Relaxed surfaces of NbTi7N8 (Fm-3m)

Miller indices refer to the conventional cell with roughly a = 8.5 Å. A slab's termination, or an adsorbate's site, needn't be the most stable one. Unless it was free, the lattice is the bulk crystal's, which may come from another functional.

A (100) slab (24 N, 3 Nb and 21 Ti atoms), relaxed in r2SCAN with the first 16 atoms held:
48
Lattice="6.0209 0 0 0 6.0209 0 0 0 25.4573" pbc="T T F"
N 3.01 3.01 11.647
N 0 0 11.715
N 3.01 0 11.681
Ti 1.505 1.505 11.681
Ti 4.516 1.505 11.681
N 0 3.01 11.681
Ti 1.505 4.516 11.681
Ti 4.516 4.516 11.681
Ti 0 0 13.81
Ti 3.01 0 13.81
N 1.481 1.481 13.81
N 4.54 1.481 13.81
Ti 0 3.01 13.81
Nb 3.01 3.01 13.81
N 1.481 4.54 13.81
N 4.54 4.54 13.81
N 0 0 7.29
N 3.01 0 7.407
N 0 3.01 7.407
N 3.01 3.01 7.398
Ti 1.499 1.499 7.554
Ti 4.522 1.499 7.554
Ti 1.499 4.522 7.554
Ti 4.522 4.522 7.554
Nb 0 0 9.535
N 1.533 1.533 9.546
N 4.487 1.533 9.546
N 1.533 4.487 9.546
N 4.487 4.487 9.546
Ti 3.01 0 9.585
Ti 0 3.01 9.585
Ti 3.01 3.01 9.58
N 0 0 15.901
N 3.01 0 15.938
Ti 1.503 1.503 15.918
Ti 4.518 1.503 15.918
N 0 3.01 15.938
Ti 1.503 4.518 15.918
Ti 4.518 4.518 15.918
N 3.01 3.01 15.988
Nb 0 0 17.93
Ti 3.01 0 17.926
Ti 0 3.01 17.926
Ti 3.01 3.01 17.942
N 1.522 1.522 18.127
N 4.499 1.522 18.127
N 1.522 4.499 18.127
N 4.499 4.499 18.127
